Relaxed structures: Fm-3m KF(100) on Cmc21 K2S3(110)

10 cells of KF(100) on 3 of K2S3(110), with [011] along [001]; the film is strained by −1.4% and −1.6% in the plane and +0.8% along its normal. The learned potential PET-MAD placed the film on the substrate, for up to three pairs of terminations. DFT then relaxed up to 6 Å on each side of the interface, with the rest of the substrate held and the rest of the film rigid, and the same atoms of each slab alone.

The interface (70 F, 118 K and 72 S atoms), relaxed in r2SCAN+rVV10:
260
Lattice="0 7.3464 0 -18.3914 0 0 0 0 56" pbc="T T F"
S -16.072 0.836 7.397
S -9.941 0.836 7.397
S -3.811 0.836 7.397
K -13.025 0.17 7.496
K -6.895 0.17 7.496
K -0.764 0.17 7.496
S -17.115 2.196 8.563
S -10.984 2.196 8.563
S -4.854 2.196 8.563
K -16.396 5.571 9.246
K -10.265 5.571 9.246
K -4.135 5.571 9.246
S -13.312 4.868 9.376
S -7.181 4.868 9.376
S -1.051 4.868 9.376
S -17.761 1.19 10.28
S -11.631 1.19 10.28
S -5.5 1.19 10.28
K -14.677 2.012 10.399
K -8.547 2.012 10.399
K -2.416 2.012 10.399
S -13.871 6.028 11.024
S -7.74 6.028 11.024
S -1.61 6.028 11.024
S -15.23 4.857 12.107
S -9.099 4.857 12.107
S -2.969 4.857 12.107
K -18.296 3.683 12.334
K -12.166 3.683 12.334
K -6.035 3.683 12.334
K -17.122 0.01 13.193
K -10.991 0.01 13.193
K -4.861 0.01 13.193
S -14.026 1.186 13.408
S -7.895 1.186 13.408
S -1.765 1.186 13.408
S -15.375 2.363 14.48
S -9.245 2.363 14.48
S -3.114 2.363 14.48
K -14.571 5.715 15.073
K -8.44 5.715 15.073
K -2.31 5.715 15.073
S -17.609 4.859 15.285
S -11.478 4.859 15.285
S -5.348 4.859 15.285
S -15.999 1.186 16.087
S -9.868 1.186 16.087
S -3.738 1.186 16.087
K -12.907 2.042 16.299
K -6.776 2.042 16.299
K -0.646 2.042 16.299
S -18.233 6.037 16.891
S -12.102 6.037 16.891
S -5.972 6.037 16.891
S -13.452 4.859 17.963
S -7.321 4.859 17.963
S -1.191 4.859 17.963
K -16.486 3.683 18.178
K -10.355 3.683 18.178
K -4.225 3.683 18.178
K -15.305 0.01 19.048
K -9.174 0.01 19.048
K -3.044 0.01 19.048
S -18.339 1.186 19.263
S -12.208 1.186 19.263
S -6.078 1.186 19.263
S -13.558 2.363 20.335
S -7.427 2.363 20.335
S -1.297 2.363 20.335
K -12.753 5.715 20.928
K -6.623 5.715 20.928
K -0.492 5.715 20.928
S -15.792 4.859 21.139
S -9.661 4.859 21.139
S -3.531 4.859 21.139
S -14.182 1.186 21.942
S -8.051 1.186 21.942
S -1.921 1.186 21.942
K -17.22 2.042 22.153
K -11.089 2.042 22.153
K -4.959 2.042 22.153
S -16.415 6.037 22.746
S -10.285 6.037 22.746
S -4.154 6.037 22.746
S -17.765 4.859 23.818
S -11.634 4.859 23.818
S -5.504 4.859 23.818
K -14.669 3.683 24.033
K -8.538 3.683 24.033
K -2.408 3.683 24.033
K -13.472 0.025 24.903
K -7.352 0.021 24.882
K -1.2 0.024 24.875
S -16.549 1.179 25.146
S -4.289 1.179 25.107
S -10.419 1.19 25.154
S -17.897 2.364 26.235
S -5.636 2.365 26.197
S -11.764 2.371 26.25
K -17.098 5.702 26.834
K -10.945 5.715 26.839
K -4.827 5.722 26.789
S -7.867 4.874 26.93
S -1.711 4.871 26.888
S -14.013 4.89 26.961
S -6.193 1.188 27.844
S -12.322 1.2 27.901
S -0.064 1.2 27.892
K -3.103 1.939 27.898
K -15.376 1.964 27.963
K -9.236 1.954 27.987
S -14.666 5.945 28.646
S -2.336 5.934 28.568
S -8.44 5.956 28.619
S -3.614 4.643 29.577
K -12.67 3.88 29.75
K -6.489 3.795 29.766
S -15.839 4.632 29.763
S -9.578 4.651 29.779
K -0.567 3.792 29.868
F -5.568 3.795 32.329
F -12.755 3.822 32.355
F -1.586 3.793 32.434
K -3.597 2.015 32.506
K -3.598 5.674 32.53
K -14.66 2.015 32.607
K -10.929 1.974 32.646
K -18.235 5.74 32.637
K -14.666 5.675 32.561
K -10.899 5.695 32.599
K -7.373 5.702 32.572
F -12.802 0.175 32.699
F -9.13 0.188 32.742
F -5.44 0.167 32.714
F -1.772 0.17 32.705
K -7.315 1.939 32.742
F -16.427 0.181 32.786
K -18.273 1.902 32.763
F -16.559 3.782 32.795
F -9.102 3.771 32.893
F -3.601 2.042 35.212
K -12.785 3.841 35.235
K -5.459 3.841 35.229
K -1.735 3.838 35.227
K -16.442 0.157 35.342
K -12.805 0.155 35.286
K -9.126 0.158 35.325
K -5.411 0.151 35.291
K -1.794 0.155 35.301
F -18.327 1.979 35.347
F -14.617 2.022 35.284
F -10.974 2 35.305
F -7.253 1.987 35.341
K -16.477 3.838 35.335
F -14.622 5.647 35.287
F -3.598 5.625 35.254
F -18.322 5.69 35.293
F -10.966 5.669 35.298
F -7.264 5.679 35.277
K -9.118 3.837 35.375
F -16.47 0.161 37.954
F -12.792 0.161 37.954
F -9.114 0.161 37.954
F -5.436 0.161 37.954
F -1.757 0.161 37.954
K -18.309 1.998 37.954
K -14.631 1.998 37.954
K -10.953 1.998 37.954
K -7.275 1.998 37.954
K -3.596 1.998 37.954
F -16.47 3.835 37.954
F -12.792 3.835 37.954
F -9.114 3.835 37.954
F -5.436 3.835 37.954
F -1.757 3.835 37.954
K -18.309 5.671 37.954
K -14.631 5.671 37.954
K -10.953 5.671 37.954
K -7.275 5.671 37.954
K -3.596 5.671 37.954
K -16.47 0.161 40.613
K -12.792 0.161 40.613
K -9.114 0.161 40.613
K -5.436 0.161 40.613
K -1.757 0.161 40.613
F -18.309 1.998 40.613
F -14.631 1.998 40.613
F -10.953 1.998 40.613
F -7.275 1.998 40.613
F -3.596 1.998 40.613
K -16.47 3.835 40.613
K -12.792 3.835 40.613
K -9.114 3.835 40.613
K -5.436 3.835 40.613
K -1.757 3.835 40.613
F -18.309 5.671 40.613
F -14.631 5.671 40.613
F -10.953 5.671 40.613
F -7.275 5.671 40.613
F -3.596 5.671 40.613
F -16.47 0.161 43.271
F -12.792 0.161 43.271
F -9.114 0.161 43.271
F -5.436 0.161 43.271
F -1.757 0.161 43.271
K -18.309 1.998 43.271
K -14.631 1.998 43.271
K -10.953 1.998 43.271
K -7.275 1.998 43.271
K -3.596 1.998 43.271
F -16.47 3.835 43.271
F -12.792 3.835 43.271
F -9.114 3.835 43.271
F -5.436 3.835 43.271
F -1.757 3.835 43.271
K -18.309 5.671 43.271
K -14.631 5.671 43.271
K -10.953 5.671 43.271
K -7.275 5.671 43.271
K -3.596 5.671 43.271
K -16.461 0.169 45.931
K -12.783 0.169 45.931
K -9.105 0.169 45.931
K -5.426 0.169 45.931
K -1.748 0.169 45.931
F -18.304 2.004 45.941
F -14.626 2.004 45.941
F -10.948 2.004 45.941
F -7.27 2.004 45.941
F -3.591 2.004 45.941
K -16.461 3.842 45.931
K -12.783 3.842 45.931
K -9.105 3.842 45.931
K -5.426 3.842 45.931
K -1.748 3.842 45.931
F -18.304 5.677 45.941
F -14.626 5.677 45.941
F -10.948 5.677 45.941
F -7.27 5.677 45.941
F -3.591 5.677 45.941
F -16.47 0.161 48.57
F -12.792 0.161 48.57
F -9.114 0.161 48.57
F -5.435 0.161 48.57
F -1.757 0.161 48.57
K -18.309 1.998 48.593
K -14.631 1.998 48.593
K -10.952 1.998 48.593
K -7.274 1.998 48.593
K -3.596 1.998 48.593
F -16.47 3.834 48.57
F -12.792 3.834 48.57
F -9.114 3.834 48.57
F -5.435 3.834 48.57
F -1.757 3.834 48.57
K -18.309 5.671 48.593
K -14.631 5.671 48.593
K -10.952 5.671 48.593
K -7.274 5.671 48.593
K -3.596 5.671 48.593

The strained slab of Fm-3m KF(100) alone (70 F and 70 K atoms), relaxed in r2SCAN+rVV10:
140
Lattice="0 7.3464 0 -18.3914 0 0 0 0 30.24" pbc="T T F"
K -18.307 2.001 7.14
K -14.629 2.001 7.14
K -10.95 2.001 7.14
K -7.272 2.001 7.14
K -3.594 2.001 7.14
K -18.307 5.674 7.14
K -14.629 5.674 7.14
K -10.95 5.674 7.14
K -7.272 5.674 7.14
K -3.594 5.674 7.14
F -16.468 0.164 7.157
F -12.79 0.164 7.157
F -9.111 0.164 7.157
F -5.433 0.164 7.157
F -1.755 0.164 7.157
F -16.468 3.837 7.157
F -12.79 3.837 7.157
F -9.111 3.837 7.157
F -5.433 3.837 7.157
F -1.755 3.837 7.157
K -16.468 0.164 9.803
K -12.79 0.164 9.803
K -9.111 0.164 9.803
K -5.433 0.164 9.803
K -1.755 0.164 9.803
F -18.307 2.001 9.797
F -14.629 2.001 9.797
F -10.951 2.001 9.797
F -7.273 2.001 9.797
F -3.594 2.001 9.797
K -16.468 3.837 9.803
K -12.79 3.837 9.803
K -9.111 3.837 9.803
K -5.433 3.837 9.803
K -1.755 3.837 9.803
F -18.307 5.674 9.797
F -14.629 5.674 9.797
F -10.951 5.674 9.797
F -7.273 5.674 9.797
F -3.594 5.674 9.797
F -16.468 0.164 12.461
F -12.789 0.164 12.461
F -9.111 0.164 12.461
F -5.433 0.164 12.461
F -1.755 0.164 12.461
K -18.307 2.001 12.461
K -14.629 2.001 12.461
K -10.95 2.001 12.461
K -7.272 2.001 12.461
K -3.594 2.001 12.461
F -16.468 3.837 12.461
F -12.789 3.837 12.461
F -9.111 3.837 12.461
F -5.433 3.837 12.461
F -1.755 3.837 12.461
K -18.307 5.674 12.461
K -14.629 5.674 12.461
K -10.95 5.674 12.461
K -7.272 5.674 12.461
K -3.594 5.674 12.461
K -16.468 0.164 15.12
K -12.789 0.164 15.12
K -9.111 0.164 15.12
K -5.433 0.164 15.12
K -1.755 0.164 15.12
F -18.307 2.001 15.12
F -14.629 2.001 15.12
F -10.95 2.001 15.12
F -7.272 2.001 15.12
F -3.594 2.001 15.12
K -16.468 3.837 15.12
K -12.789 3.837 15.12
K -9.111 3.837 15.12
K -5.433 3.837 15.12
K -1.755 3.837 15.12
F -18.307 5.674 15.12
F -14.629 5.674 15.12
F -10.95 5.674 15.12
F -7.272 5.674 15.12
F -3.594 5.674 15.12
F -16.468 0.164 17.778
F -12.789 0.164 17.778
F -9.111 0.164 17.778
F -5.433 0.164 17.778
F -1.755 0.164 17.778
K -18.307 2.001 17.778
K -14.629 2.001 17.778
K -10.95 2.001 17.778
K -7.272 2.001 17.778
K -3.594 2.001 17.778
F -16.468 3.837 17.778
F -12.789 3.837 17.778
F -9.111 3.837 17.778
F -5.433 3.837 17.778
F -1.755 3.837 17.778
K -18.307 5.674 17.778
K -14.629 5.674 17.778
K -10.95 5.674 17.778
K -7.272 5.674 17.778
K -3.594 5.674 17.778
K -16.459 0.171 20.438
K -12.78 0.171 20.438
K -9.102 0.171 20.438
K -5.424 0.171 20.438
K -1.746 0.171 20.438
F -18.302 2.007 20.448
F -14.624 2.007 20.448
F -10.945 2.007 20.448
F -7.267 2.007 20.448
F -3.589 2.007 20.448
K -16.459 3.844 20.438
K -12.78 3.844 20.438
K -9.102 3.844 20.438
K -5.424 3.844 20.438
K -1.746 3.844 20.438
F -18.302 5.68 20.448
F -14.624 5.68 20.448
F -10.945 5.68 20.448
F -7.267 5.68 20.448
F -3.589 5.68 20.448
F -16.468 0.163 23.077
F -12.789 0.163 23.077
F -9.111 0.163 23.077
F -5.433 0.163 23.077
F -1.754 0.163 23.077
K -18.306 2 23.1
K -14.628 2 23.1
K -10.95 2 23.1
K -7.272 2 23.1
K -3.593 2 23.1
F -16.468 3.836 23.077
F -12.789 3.836 23.077
F -9.111 3.836 23.077
F -5.433 3.836 23.077
F -1.754 3.836 23.077
K -18.306 5.674 23.1
K -14.628 5.674 23.1
K -10.95 5.674 23.1
K -7.272 5.674 23.1
K -3.593 5.674 23.1
